Relaxed surfaces of Ba2MnTiO6 (R-3m)

Miller indices refer to the conventional cell with roughly a = 5.8 Å, c = 28.2 Å. A slab's termination, or an adsorbate's site, needn't be the most stable one. Unless it was free, the lattice is the bulk crystal's, which may come from another functional.

A (01-12) slab (8 Ba, 4 Mn, 24 O and 4 Ti atoms), relaxed in r2SCAN+U with the first 14 atoms held:
40
Lattice="5.6936 0 0 0 9.8532 0 0 0 24.4243" pbc="T T F"
Ba 0 0.114 9.081
O 0 7.051 9.753
Ba 2.847 7.288 9.876
Ba 0 4.193 10.524
O 2.847 4.43 10.647
Ba 2.847 1.514 11.32
O 1.268 8.949 11.431
O 4.426 8.949 11.431
O 0 1.62 11.548
Ti 0 7.4 11.659
O 1.455 6.21 12.13
O 4.238 6.21 12.13
Mn 2.847 4.918 12.524
Mn 0 9.845 12.524
Ba 0.003 2.972 6.728
O 1.601 0.693 6.828
O 4.096 0.694 6.831
O 2.847 3.282 6.878
Ti 2.842 9.093 7.222
O 1.37 7.855 7.551
O 4.323 7.853 7.552
Mn 2.849 1.692 7.821
Mn 5.693 6.661 8.02
O 1.343 5.3 8.242
O 4.357 5.296 8.24
Ti 2.847 4.179 8.61
O 1.559 2.56 8.911
O 4.135 2.557 8.913
O 2.845 9.835 8.923
O 1.47 3.622 12.925
O 4.226 3.623 12.924
Ti 0.004 2.386 13.481
O 0.001 8.151 13.494
O 1.301 0.88 13.628
O 4.394 0.88 13.628
Ba 2.847 8.294 13.576
O 2.847 5.46 14.344
Ba 0 5.524 14.374
Ba 2.85 2.726 15.014
O 0.003 3.003 15.198

A (01-12) slab (8 Ba, 4 Mn, 24 O and 4 Ti atoms), relaxed in r2SCAN+U with the first 16 atoms held:
40
Lattice="5.6936 0 0 0 9.8532 0 0 0 24.4243" pbc="T T F"
Ba 0.003 2.972 6.727
O 1.601 0.693 6.828
O 4.096 0.694 6.831
O 2.847 3.282 6.877
Ti 2.842 9.093 7.221
O 1.37 7.855 7.55
O 4.323 7.853 7.552
Mn 2.849 1.692 7.821
Mn 5.693 6.661 8.019
O 1.343 5.3 8.241
O 4.357 5.296 8.239
Ti 2.847 4.179 8.609
O 1.559 2.56 8.91
O 4.135 2.557 8.912
O 2.845 9.835 8.923
Ba 0 0.114 9.08
O -0.001 7.09 9.783
Ba 2.845 7.212 9.867
Ba 0 4.16 10.489
O 2.848 4.471 10.564
Ba 2.848 1.602 11.262
O 4.419 8.949 11.527
O 1.277 8.951 11.527
O 5.692 1.549 11.554
Ti 5.691 7.429 11.737
O 1.446 6.235 12.137
O 4.258 6.227 12.135
Mn 2.847 4.944 12.525
Mn 0.001 0.016 12.611
O 1.473 3.636 12.885
O 4.224 3.635 12.886
Ti 0.003 2.423 13.48
O 0 8.156 13.587
Ba 2.846 8.345 13.602
O 1.303 0.929 13.675
O 4.393 0.928 13.677
O 2.848 5.449 14.329
Ba 0.002 5.55 14.388
Ba 2.85 2.726 15.004
O 0.004 3.054 15.186

A (01-12) slab (8 Ba, 4 Mn, 24 O and 4 Ti atoms), relaxed in r2SCAN+U with the first 11 atoms held:
40
Lattice="5.6936 0 0 0 9.8532 0 0 0 24.4243" pbc="T T F"
O 0.003 3.003 6.727
Ba 2.85 2.726 6.911
Ba 0 5.524 7.551
O 2.847 5.46 7.581
O 1.301 0.88 8.297
O 4.394 0.88 8.297
Ba 2.847 8.294 8.349
Ti 0.004 2.386 8.444
O 0.001 8.151 8.431
O 1.47 3.622 9
O 4.226 3.623 9.001
Mn 0.001 0 9.383
Mn 2.847 4.921 9.4
O 1.447 6.203 9.798
O 4.253 6.198 9.8
Ti 5.69 7.404 10.217
O 5.693 1.552 10.406
O 1.281 8.925 10.461
O 4.416 8.924 10.461
Ba 2.848 1.571 10.702
O 2.848 4.424 11.382
Ba 0.001 4.109 11.46
O 5.692 7.033 12.144
Ba 2.844 7.169 12.06
Ba 0 0.068 12.924
O 2.846 9.809 13.03
O 1.558 2.526 13.07
O 4.137 2.524 13.07
Ti 2.848 4.146 13.379
O 1.334 5.267 13.719
O 4.362 5.264 13.721
Mn 5.692 6.631 13.887
Mn 2.848 1.651 14.163
O 1.369 7.823 14.37
O 4.323 7.821 14.368
Ti 2.844 9.04 14.71
O 1.6 0.648 15.137
O 4.094 0.648 15.137
O 2.845 3.242 15.111
Ba 0.003 2.931 15.259

A (01-12) slab with H added as an adsorbate (8 Ba, 1 H, 4 Mn, 24 O and 4 Ti atoms, net moment 1 μB), relaxed in r2SCAN+U with the first 16 atoms held:
41
Lattice="5.6936 0 0 0 9.8532 0 0 0 24.4243" pbc="T T F"
Ba 0.003 2.972 6.727
O 1.601 0.693 6.828
O 4.096 0.694 6.831
O 2.847 3.282 6.877
Ti 2.842 9.093 7.221
O 1.37 7.855 7.55
O 4.323 7.853 7.552
Mn 2.849 1.692 7.821
Mn 5.693 6.661 8.019
O 1.343 5.3 8.241
O 4.357 5.296 8.239
Ti 2.847 4.179 8.609
O 1.559 2.56 8.91
O 4.135 2.557 8.912
O 2.845 9.835 8.923
Ba 0 0.114 9.08
O 5.693 7.082 9.817
Ba 2.845 7.226 9.872
Ba 0 4.17 10.48
O 2.848 4.443 10.485
Ba 2.847 1.615 11.267
O 0 1.637 11.611
O 1.274 9.01 11.552
O 4.423 9.009 11.552
Ti 5.692 7.466 11.787
O 1.453 6.302 12.247
O 4.246 6.297 12.242
Mn 2.848 4.95 12.458
Mn 0.001 0.075 12.637
O 1.478 3.729 13.06
O 4.22 3.729 13.061
Ti 0.003 2.478 13.569
O 0 8.219 13.613
Ba 2.845 8.437 13.648
O 1.307 0.975 13.719
O 4.391 0.976 13.722
Ba 0.002 5.609 14.504
Ba 2.849 2.713 15.1
O 0.005 3.06 15.286
O 2.849 5.754 15.278
H 2.849 5.979 16.216

A (01-12) slab with H added as an adsorbate (8 Ba, 1 H, 4 Mn, 24 O and 4 Ti atoms, net moment 1 μB), relaxed in r2SCAN+U with the first 11 atoms held:
41
Lattice="5.6936 0 0 0 9.8532 0 0 0 24.4243" pbc="T T F"
O 0.003 3.003 6.727
Ba 2.85 2.726 6.911
Ba 0 5.524 7.551
O 2.847 5.46 7.581
O 1.301 0.88 8.297
O 4.394 0.88 8.297
Ba 2.847 8.294 8.349
Ti 0.004 2.386 8.444
O 0.001 8.151 8.431
O 1.47 3.622 9
O 4.226 3.623 9.001
Mn 2.85 4.932 9.369
Mn 0.001 9.826 9.372
O 1.465 6.182 9.794
O 4.24 6.178 9.804
Ti 0.003 7.379 10.29
O 5.689 1.554 10.41
O 1.291 8.931 10.46
O 4.41 8.923 10.475
Ba 2.837 1.499 10.677
Ba 0.043 4.106 11.421
O 2.827 4.411 11.457
O 0.03 7.014 12.09
Ba 2.847 7.172 12.054
Ba 5.646 0.02 12.936
O 4.135 2.462 13.068
O 1.536 2.554 13.122
O 2.754 9.76 13.095
Ti 2.989 3.969 13.314
O 4.357 5.179 13.755
O 1.416 5.29 14.081
Mn 5.572 6.615 14.124
Mn 2.795 1.596 14.242
O 4.128 7.76 14.502
O 1.268 7.842 14.573
H 2.004 5.802 14.658
Ti 2.752 8.99 14.787
O 4.031 0.606 15.195
O 1.523 0.689 15.201
O 2.899 3.174 15.162
Ba 5.687 2.872 15.346

A (01-12) slab with H added as an adsorbate (8 Ba, 1 H, 4 Mn, 24 O and 4 Ti atoms, net moment 1 μB), relaxed in r2SCAN+U with the first 11 atoms held:
41
Lattice="5.6936 0 0 0 9.8532 0 0 0 24.4243" pbc="T T F"
O 0.003 3.003 6.727
Ba 2.85 2.726 6.911
Ba 0 5.524 7.551
O 2.847 5.46 7.581
O 1.301 0.88 8.297
O 4.394 0.88 8.297
Ba 2.847 8.294 8.349
Ti 0.004 2.386 8.444
O 0.001 8.151 8.431
O 1.47 3.622 9
O 4.226 3.623 9.001
Mn 2.846 4.935 9.347
Mn 0.001 9.828 9.379
O 1.466 6.177 9.792
O 4.233 6.171 9.796
Ti 5.689 7.379 10.286
O 5.692 1.558 10.417
O 1.29 8.929 10.47
O 4.407 8.927 10.47
Ba 2.848 1.477 10.694
Ba 0 4.103 11.449
O 2.845 4.377 11.442
O -0.001 7.007 12.074
Ba 2.844 7.154 12.088
Ba 0 9.8 13.008
O 2.847 9.772 13.124
O 1.589 2.486 13.213
O 4.104 2.485 13.21
Ti 2.847 4.082 13.252
O 1.361 5.112 13.795
O 4.328 5.116 13.791
Mn 5.692 6.486 14.086
Mn 2.849 1.499 14.25
O 1.408 7.749 14.483
O 4.283 7.749 14.484
Ti 2.845 8.888 14.814
O 1.598 0.565 15.234
O 4.1 0.566 15.234
Ba 0.002 2.957 15.242
O 2.847 2.981 15.546
H 2.852 2.439 16.343

A (01-12) slab with H added as an adsorbate (8 Ba, 1 H, 4 Mn, 24 O and 4 Ti atoms, net moment 1 μB), relaxed in r2SCAN+U with the first 16 atoms held:
41
Lattice="5.6936 0 0 0 9.8532 0 0 0 24.4243" pbc="T T F"
Ba 0.003 2.972 6.727
O 1.601 0.693 6.828
O 4.096 0.694 6.831
O 2.847 3.282 6.877
Ti 2.842 9.093 7.221
O 1.37 7.855 7.55
O 4.323 7.853 7.552
Mn 2.849 1.692 7.821
Mn 5.693 6.661 8.019
O 1.343 5.3 8.241
O 4.357 5.296 8.239
Ti 2.847 4.179 8.609
O 1.559 2.56 8.91
O 4.135 2.557 8.912
O 2.845 9.835 8.923
Ba 0 0.114 9.08
Ba 2.847 7.197 9.83
O 0 7.124 10.029
Ba 0 4.192 10.47
O 2.85 4.539 10.66
Ba 2.847 1.66 11.287
O 0.002 1.574 11.612
Ti 0 7.455 11.729
O 1.261 8.978 11.775
O 4.438 8.977 11.775
O 1.45 6.345 12.348
O 4.257 6.338 12.349
Mn 2.848 5.02 12.621
Mn 0.001 0.143 12.721
O 1.462 3.707 12.947
O 4.232 3.705 12.95
Ti 0.003 2.557 13.558
Ba 2.848 8.354 13.726
O 1.296 1.041 13.777
O 4.397 1.041 13.773
O 0.001 8.422 14.227
O 2.847 5.447 14.465
Ba 0.005 5.616 14.512
H 0.006 9.141 14.872
Ba 2.85 2.807 15.088
O 0.003 3.145 15.272

A (01-12) slab with H added as an adsorbate (8 Ba, 1 H, 4 Mn, 24 O and 4 Ti atoms, net moment 1 μB), relaxed in r2SCAN+U with the first 11 atoms held:
41
Lattice="5.6936 0 0 0 9.8532 0 0 0 24.4243" pbc="T T F"
O 0.003 3.003 6.727
Ba 2.85 2.726 6.911
Ba 0 5.524 7.551
O 2.847 5.46 7.581
O 1.301 0.88 8.297
O 4.394 0.88 8.297
Ba 2.847 8.294 8.349
Ti 0.004 2.386 8.444
O 0.001 8.151 8.431
O 1.47 3.622 9
O 4.226 3.623 9.001
Mn 2.851 4.917 9.38
Mn 5.691 9.83 9.371
O 1.466 6.177 9.807
O 4.243 6.174 9.813
Ti 0.002 7.381 10.277
O 5.684 1.555 10.42
O 1.291 8.942 10.464
O 4.402 8.932 10.469
Ba 2.834 1.534 10.701
Ba 0 4.113 11.443
O 2.87 4.346 11.436
Ba 2.85 7.114 12.043
O 0.037 7.065 12.077
Ba 5.657 0.039 12.86
O 1.544 2.478 13.086
O 2.745 9.767 13.214
O 4.087 2.34 13.292
Ti 2.826 4.082 13.388
O 1.374 5.204 13.744
O 4.359 5.153 13.754
Mn 0.049 6.536 14.056
Mn 2.676 1.611 14.306
O 4.362 7.789 14.424
O 1.399 7.766 14.659
Ti 2.93 8.802 14.777
O 1.029 0.962 15.177
O 2.737 3.221 15.195
Ba 5.563 3.282 15.285
O 3.52 0.49 15.606
H 1.237 0.605 16.046

A (01-12) slab with H added as an adsorbate (8 Ba, 1 H, 4 Mn, 24 O and 4 Ti atoms, net moment 1 μB), relaxed in r2SCAN+U with the first 11 atoms held:
41
Lattice="5.6936 0 0 0 9.8532 0 0 0 24.4243" pbc="T T F"
O 0.003 3.003 6.727
Ba 2.85 2.726 6.911
Ba 0 5.524 7.551
O 2.847 5.46 7.581
O 1.301 0.88 8.297
O 4.394 0.88 8.297
Ba 2.847 8.294 8.349
Ti 0.004 2.386 8.444
O 0.001 8.151 8.431
O 1.47 3.622 9
O 4.226 3.623 9.001
Mn 2.842 4.921 9.388
Mn 0.002 9.825 9.361
O 1.456 6.183 9.814
O 4.237 6.178 9.834
Ti 5.691 7.382 10.295
O 0 1.552 10.409
O 1.293 8.938 10.459
O 4.409 8.934 10.46
Ba 2.852 1.543 10.659
Ba 5.68 4.099 11.447
O 2.83 4.363 11.422
O 0.02 7.102 12.121
Ba 2.846 7.127 12.074
Ba 0.014 0.061 12.798
O 1.536 2.418 13.086
O 4.11 2.408 13.083
O 2.866 9.659 13.113
Ti 2.823 4.074 13.365
O 4.341 5.112 13.74
O 1.367 5.208 13.762
Mn 5.627 6.445 14.09
Mn 2.809 1.586 14.18
O 4.234 7.682 14.565
Ti 2.994 9.029 14.833
O 1.242 7.775 14.869
O 2.813 3.138 15.131
O 1.585 0.571 15.181
O 4.128 0.591 15.208
Ba 5.677 2.871 15.263
H 0.634 8.409 15.282

A (01-12) slab (8 Ba, 4 Mn, 24 O and 4 Ti atoms), relaxed in r2SCAN+U with the first 11 atoms held:
40
Lattice="5.6936 0 0 0 9.8532 0 0 0 24.4243" pbc="T T F"
O 0.003 3.003 6.727
Ba 2.85 2.726 6.911
Ba 0 5.524 7.551
O 2.847 5.46 7.581
O 1.301 0.88 8.297
O 4.394 0.88 8.297
Ba 2.847 8.294 8.349
Ti 0.004 2.386 8.444
O 0.001 8.151 8.431
O 1.47 3.622 9
O 4.226 3.623 9.001
Mn 2.846 4.921 9.38
Mn 0.001 9.829 9.369
O 1.461 6.18 9.803
O 4.237 6.176 9.805
Ti 5.689 7.373 10.275
O 5.692 1.552 10.415
O 1.289 8.938 10.471
O 4.408 8.936 10.469
Ba 2.848 1.547 10.679
O 2.848 4.365 11.449
Ba 5.691 4.106 11.458
Ba 2.843 7.135 12.053
O 5.688 7.054 12.077
Ba 0.002 0.002 12.836
O 1.545 2.408 13.133
O 4.157 2.404 13.136
O 2.85 9.759 13.144
Ti 2.846 4.128 13.403
O 1.35 5.18 13.786
O 4.348 5.175 13.789
Mn 5.691 6.547 14.075
Mn 2.849 1.618 14.199
O 1.387 7.808 14.491
O 4.298 7.801 14.502
Ti 2.846 8.889 14.776
O 2.848 3.195 15.138
Ba 5.692 3.067 15.255
O 1.739 0.634 15.397
O 3.951 0.635 15.404
